Relaxed structures: Fm-3m PbF2(110) on P-4m2 HgCdTe2(100) [zincblende (110)]

4 cells of PbF2(110) on 3 of HgCdTe2(100), with [1-10] along [011]; the film is strained by −3.7% and −4.2% in the plane and +4.4% along its normal. The learned potential PET-MAD placed the film on the substrate, for up to three pairs of terminations. DFT then relaxed up to 6 Å on each side of the interface, with the rest of the substrate held and the rest of the film rigid, and the same atoms of each slab alone.

The interface (15 Cd, 72 F, 15 Hg, 36 Pb and 30 Te atoms), relaxed in r2SCAN+rVV10:
168
Lattice="4.6089 6.5552 0 -9.2178 6.5552 0 0 0 56" pbc="T T F"
Te -2.307 4.779 7.409
Te 2.302 4.779 7.409
Te -2.307 11.334 7.409
Hg -4.61 6.106 8.208
Hg -0.001 6.106 8.208
Hg -4.61 12.661 8.208
Cd -2.302 3.359 9.85
Cd 2.307 3.359 9.85
Cd -2.302 9.914 9.85
Te 0.002 1.704 9.951
Te -4.607 8.259 9.951
Te 0.002 8.259 9.951
Hg 0 0 12.232
Te -2.304 4.909 12.232
Te 2.304 4.909 12.232
Hg -4.609 6.555 12.232
Hg 0 6.555 12.232
Te -2.304 11.464 12.232
Te 0 1.646 14.536
Cd -2.304 3.278 14.536
Cd 2.304 3.278 14.536
Te -4.609 8.201 14.536
Te 0 8.201 14.536
Cd -2.304 9.833 14.536
Hg 0 0 16.841
Te -2.304 4.909 16.841
Te 2.304 4.909 16.841
Hg -4.609 6.555 16.841
Hg 0 6.555 16.841
Te -2.304 11.464 16.841
Te 0 1.646 19.145
Cd -2.304 3.278 19.145
Cd 2.304 3.278 19.145
Te -4.609 8.201 19.145
Te 0 8.201 19.145
Cd -2.304 9.833 19.145
Hg 0 0 21.45
Te -2.304 4.909 21.45
Te 2.304 4.909 21.45
Hg -4.609 6.555 21.45
Hg 0 6.555 21.45
Te -2.304 11.464 21.45
Te 0 1.646 23.754
Cd -2.304 3.278 23.754
Cd 2.304 3.278 23.754
Te -4.609 8.201 23.754
Te 0 8.201 23.754
Cd -2.304 9.833 23.754
Te 2.297 5.054 25.938
Te -2.381 4.949 26.029
Hg -9.09 6.542 26.051
Hg -0.125 6.628 26.087
Hg -4.646 6.686 26.167
Te -2.248 11.397 26.15
Cd -6.883 9.453 27.605
Cd -2.332 3.143 28.16
Te 0.003 1.599 28.336
Cd -2.318 9.56 28.323
Te 0.039 7.989 28.528
Te -4.694 8.098 28.599
F -2.414 4.402 29.997
F -2.115 9.987 30.618
Pb -2.482 6.524 31.022
Pb 2.112 3.23 31.279
F 2.007 5.806 31.331
Pb 4.415 6.491 31.278
F -4.85 10.558 31.344
Pb -4.563 3.261 31.352
F -4.625 5.65 31.404
F -0.275 2.368 31.493
F -7.141 7.403 31.491
F -0.925 7.893 32.328
F -1.613 5.317 32.764
Pb -3.48 9.771 33.15
F 1.206 3.966 33.344
Pb -5.846 6.523 33.296
Pb 0.933 6.502 33.34
F -3.504 7.282 33.251
F -5.865 9.034 33.282
F -1.076 10.563 33.344
F -3.634 12.2 33.346
F 3.307 7.148 33.394
Pb -1.148 3.106 33.536
F 1.197 8.95 33.491
F -4.568 10.495 35.434
F 2.136 5.664 35.519
Pb -2.411 6.519 35.504
Pb -6.92 9.739 35.546
Pb -4.682 12.97 35.546
F -0.049 2.362 35.619
F -2.325 4.034 35.624
F -4.684 5.727 35.589
F -6.957 7.261 35.567
F -0.049 7.29 35.597
F -2.427 8.938 35.557
Pb -0.08 9.757 35.552
Pb -1.213 3.188 37.708
F 1.136 3.987 37.706
F -1.256 5.672 37.702
Pb -5.822 6.466 37.708
Pb 1.091 6.466 37.708
F -3.473 7.265 37.706
F 3.44 7.265 37.706
F -5.865 8.95 37.702
F 1.048 8.95 37.702
Pb -3.518 9.743 37.708
F -1.168 10.543 37.706
F -3.561 12.227 37.702
F -0.104 2.394 39.877
F -2.321 3.987 39.881
F -4.713 5.672 39.877
F 2.2 5.672 39.877
Pb -2.365 6.466 39.882
F -6.929 7.265 39.881
F -0.016 7.265 39.881
F -2.409 8.95 39.877
Pb -6.974 9.743 39.882
Pb -0.061 9.743 39.882
F -4.625 10.543 39.881
Pb -4.67 13.021 39.882
Pb -1.213 3.188 42.057
F 1.136 3.987 42.056
F -1.256 5.672 42.052
Pb -5.822 6.466 42.057
Pb 1.091 6.466 42.057
F -3.473 7.265 42.056
F 3.44 7.265 42.056
F -5.865 8.95 42.052
F 1.048 8.95 42.052
Pb -3.518 9.743 42.057
F -1.168 10.543 42.056
F -3.561 12.227 42.052
F -0.087 2.391 44.203
F -2.328 3.989 44.2
F -4.696 5.668 44.203
F 2.217 5.668 44.203
Pb -2.363 6.464 44.207
F -6.936 7.267 44.2
F -0.023 7.267 44.2
F -2.392 8.946 44.203
Pb -6.972 9.742 44.207
Pb -0.059 9.742 44.207
F -4.632 10.544 44.2
Pb -4.667 13.019 44.207
Pb -1.213 3.184 46.502
F 1.179 3.95 46.528
F -1.296 5.7 46.529
Pb -5.822 6.462 46.502
Pb 1.092 6.462 46.502
F -3.43 7.228 46.528
F 3.483 7.228 46.528
F -5.905 8.978 46.529
F 1.008 8.978 46.529
Pb -3.517 9.739 46.502
F -1.126 10.506 46.528
F -3.6 12.255 46.529
F -0.05 2.357 48.442
F -2.364 4.018 48.441
F -4.659 5.635 48.442
F 2.254 5.635 48.442
F -6.973 7.295 48.441
F -0.059 7.295 48.441
F -2.355 8.912 48.442
F -4.668 10.573 48.441
Pb -2.367 6.456 48.527
Pb -6.976 9.734 48.527
Pb -0.063 9.734 48.527
Pb -4.672 13.011 48.527

The strained slab of Fm-3m PbF2(110) alone (72 F and 36 Pb atoms), relaxed in r2SCAN+rVV10:
108
Lattice="4.6089 6.5552 0 -9.2178 6.5552 0 0 0 30.72" pbc="T T F"
Pb 2.234 3.201 6.731
Pb -2.387 6.49 6.742
Pb 4.538 6.471 6.746
Pb -0.078 9.765 6.743
F -0.063 2.368 6.821
F -2.382 4.04 6.831
F 2.244 5.649 6.835
F -4.673 5.654 6.846
F -6.995 7.31 6.84
F -0.086 7.318 6.824
F -2.378 8.945 6.823
F -4.688 10.583 6.829
Pb -1.22 3.207 8.748
F 1.169 3.969 8.711
F -1.317 5.727 8.714
F -3.444 7.246 8.723
F 3.477 7.245 8.721
F -5.922 8.999 8.713
F 0.99 8.999 8.724
F -1.145 10.525 8.721
F -3.62 12.274 8.729
Pb -5.835 6.487 8.764
Pb 1.08 6.481 8.75
Pb -3.537 9.759 8.757
Pb 2.232 3.207 11.041
Pb -2.378 6.483 11.046
F -0.107 2.416 11.059
F -2.341 4.005 11.051
F -4.714 5.68 11.065
F 2.19 5.678 11.068
Pb 4.532 6.486 11.053
F -6.956 7.298 11.062
F -0.035 7.291 11.056
F -2.412 8.959 11.06
Pb -0.078 9.765 11.051
F -4.657 10.567 11.059
Pb -1.23 3.207 13.184
F 1.119 4.006 13.183
F -1.273 5.691 13.179
Pb -5.839 6.484 13.184
Pb 1.074 6.484 13.184
F -3.49 7.284 13.183
F 3.424 7.284 13.183
F -5.882 8.968 13.179
F 1.031 8.968 13.179
Pb -3.534 9.762 13.184
F -1.185 10.562 13.183
F -3.578 12.246 13.179
F -0.121 2.413 15.354
Pb 2.227 3.207 15.359
F -2.337 4.006 15.357
F -4.73 5.691 15.354
F 2.183 5.691 15.354
Pb -2.382 6.484 15.359
Pb 4.531 6.484 15.359
F -6.946 7.284 15.357
F -0.033 7.284 15.357
F -2.425 8.968 15.354
Pb -0.078 9.762 15.359
F -4.642 10.562 15.357
Pb -1.23 3.207 17.534
F 1.119 4.006 17.532
F -1.273 5.691 17.529
Pb -5.839 6.484 17.534
Pb 1.074 6.484 17.534
F -3.49 7.284 17.532
F 3.424 7.284 17.532
F -5.882 8.968 17.529
F 1.031 8.968 17.529
Pb -3.534 9.762 17.534
F -1.185 10.562 17.532
F -3.578 12.246 17.529
F -0.104 2.409 19.679
Pb 2.229 3.205 19.684
F -2.344 4.008 19.677
F -4.713 5.687 19.679
F 2.2 5.687 19.679
Pb -2.38 6.483 19.684
Pb 4.533 6.483 19.684
F -6.953 7.286 19.677
F -0.04 7.286 19.677
F -2.408 8.965 19.679
Pb -0.075 9.761 19.684
F -4.649 10.563 19.677
Pb -1.23 3.203 21.979
F 1.162 3.969 22.005
F -1.313 5.719 22.006
Pb -5.838 6.481 21.979
Pb 1.075 6.481 21.979
F -3.447 7.247 22.005
F 3.466 7.247 22.005
F -5.922 8.997 22.006
F 0.992 8.997 22.006
Pb -3.534 9.758 21.979
F -1.142 10.524 22.005
F -3.617 12.274 22.006
F -0.067 2.376 23.919
F -2.381 4.036 23.918
F -4.676 5.654 23.919
F 2.237 5.654 23.919
F -6.989 7.314 23.918
F -0.076 7.314 23.918
F -2.371 8.931 23.919
F -4.685 10.591 23.918
Pb 2.225 3.197 24.003
Pb -2.384 6.475 24.003
Pb 4.529 6.475 24.003
Pb -0.08 9.753 24.003

The interface (15 Cd, 72 F, 15 Hg, 36 Pb and 30 Te atoms), relaxed in r2SCAN+rVV10:
168
Lattice="4.6089 6.5552 0 -9.2178 6.5552 0 0 0 56" pbc="T T F"
Te 0.003 1.511 7.226
Te -4.606 8.066 7.226
Te 0.003 8.066 7.226
Cd -2.301 2.846 8.046
Cd -6.91 9.401 8.046
Cd -2.301 9.401 8.046
Hg 0.003 0.12 9.649
Hg -4.606 6.675 9.649
Hg 0.003 6.675 9.649
Te -6.912 4.975 9.817
Te -2.304 4.975 9.817
Te 2.305 4.975 9.817
Te 0 1.646 12.071
Cd -2.304 3.278 12.071
Cd 2.304 3.278 12.071
Te -4.609 8.201 12.071
Te 0 8.201 12.071
Cd -2.304 9.833 12.071
Hg 0 0 14.376
Te -2.304 4.909 14.376
Te 2.304 4.909 14.376
Hg -4.609 6.555 14.376
Hg 0 6.555 14.376
Te -2.304 11.464 14.376
Te 0 1.646 16.68
Cd -2.304 3.278 16.68
Cd 2.304 3.278 16.68
Te -4.609 8.201 16.68
Te 0 8.201 16.68
Cd -2.304 9.833 16.68
Hg 0 0 18.985
Te -2.304 4.909 18.985
Te 2.304 4.909 18.985
Hg -4.609 6.555 18.985
Hg 0 6.555 18.985
Te -2.304 11.464 18.985
Te 0 1.646 21.289
Cd -2.304 3.278 21.289
Cd 2.304 3.278 21.289
Te -4.609 8.201 21.289
Te 0 8.201 21.289
Cd -2.304 9.833 21.289
Hg 0 0 23.594
Te -2.304 4.909 23.594
Te 2.304 4.909 23.594
Hg -4.609 6.555 23.594
Hg 0 6.555 23.594
Te -2.304 11.464 23.594
Te -0.025 8.282 25.846
Te 0.032 1.703 25.851
Cd -2.297 3.318 25.94
Te -4.586 8.229 25.889
Cd 2.348 3.343 25.965
Cd -2.325 9.955 26.029
Hg -0.027 6.135 27.591
Hg -4.543 12.678 27.608
Hg -4.633 6.079 27.667
Te -2.292 4.742 28.347
Te 2.311 4.852 28.313
Te -2.305 11.323 28.495
Pb -4.491 3.268 31.454
F -4.513 5.73 31.499
Pb -9.128 6.552 31.474
Pb -2.197 6.564 31.511
F -6.83 7.346 31.548
F 0.12 7.356 31.513
Pb -6.811 9.809 31.517
F 0.095 2.457 31.564
F 2.419 5.693 31.621
F -2.181 9.004 31.568
F -4.502 10.665 31.551
F -2.227 4.131 31.667
F -5.544 4.035 33.433
F -8.065 5.794 33.446
F -0.96 0.765 33.466
F -3.447 2.487 33.458
Pb -1.043 3.265 33.527
F 1.34 4.026 33.514
F -1.127 5.803 33.498
Pb -5.656 6.533 33.475
Pb 1.251 6.553 33.507
F -3.287 7.323 33.483
F -5.711 9.038 33.506
Pb -3.347 9.841 33.489
F 0.076 2.464 35.816
Pb -4.503 3.27 35.776
F -2.165 4.074 35.795
F -4.545 5.745 35.788
F 2.375 5.752 35.794
Pb -9.108 6.547 35.784
Pb -2.204 6.555 35.785
F -6.77 7.343 35.782
F 0.138 7.354 35.806
F -2.233 9.034 35.786
Pb -6.803 9.824 35.785
F -4.464 10.634 35.792
F -1.001 0.793 37.92
F -3.394 2.478 37.917
Pb -1.046 3.271 37.922
F -5.61 4.071 37.92
F 1.303 4.071 37.92
F -8.003 5.755 37.917
F -1.089 5.755 37.917
Pb -5.655 6.549 37.922
Pb 1.258 6.549 37.922
F -3.306 7.348 37.92
F -5.698 9.033 37.917
Pb -3.351 9.826 37.922
F 0.063 2.478 40.091
Pb -4.503 3.271 40.097
F -2.154 4.071 40.095
F -4.546 5.755 40.091
F 2.367 5.755 40.091
Pb -9.112 6.549 40.097
Pb -2.198 6.549 40.097
F -6.762 7.348 40.095
F 0.151 7.348 40.095
F -2.241 9.033 40.091
Pb -6.807 9.826 40.097
F -4.458 10.626 40.095
F -1.001 0.793 42.27
F -3.394 2.478 42.266
Pb -1.046 3.271 42.271
F -5.61 4.071 42.27
F 1.303 4.071 42.27
F -8.003 5.755 42.266
F -1.089 5.755 42.266
Pb -5.655 6.549 42.271
Pb 1.258 6.549 42.271
F -3.306 7.348 42.27
F -5.698 9.033 42.266
Pb -3.351 9.826 42.271
F 0.08 2.474 44.417
Pb -4.5 3.27 44.421
F -2.161 4.072 44.414
F -4.529 5.751 44.417
F 2.384 5.751 44.417
Pb -9.109 6.548 44.421
Pb -2.196 6.548 44.421
F -6.769 7.35 44.414
F 0.144 7.35 44.414
F -2.224 9.029 44.417
Pb -6.805 9.825 44.421
F -4.465 10.628 44.414
F -0.959 0.756 46.742
F -3.433 2.506 46.744
Pb -1.046 3.267 46.717
F -5.567 4.034 46.742
F 1.346 4.034 46.742
F -8.042 5.784 46.744
F -1.129 5.784 46.744
Pb -5.655 6.545 46.717
Pb 1.259 6.545 46.717
F -3.263 7.311 46.742
F -5.738 9.061 46.744
Pb -3.35 9.823 46.717
F 0.117 2.44 48.657
Pb -4.505 3.262 48.741
F -2.197 4.101 48.655
F -4.492 5.718 48.657
F 2.421 5.718 48.657
Pb -9.113 6.54 48.741
Pb -2.2 6.54 48.741
F -6.805 7.378 48.655
F 0.108 7.378 48.655
F -2.188 8.995 48.657
Pb -6.809 9.817 48.741
F -4.501 10.656 48.655
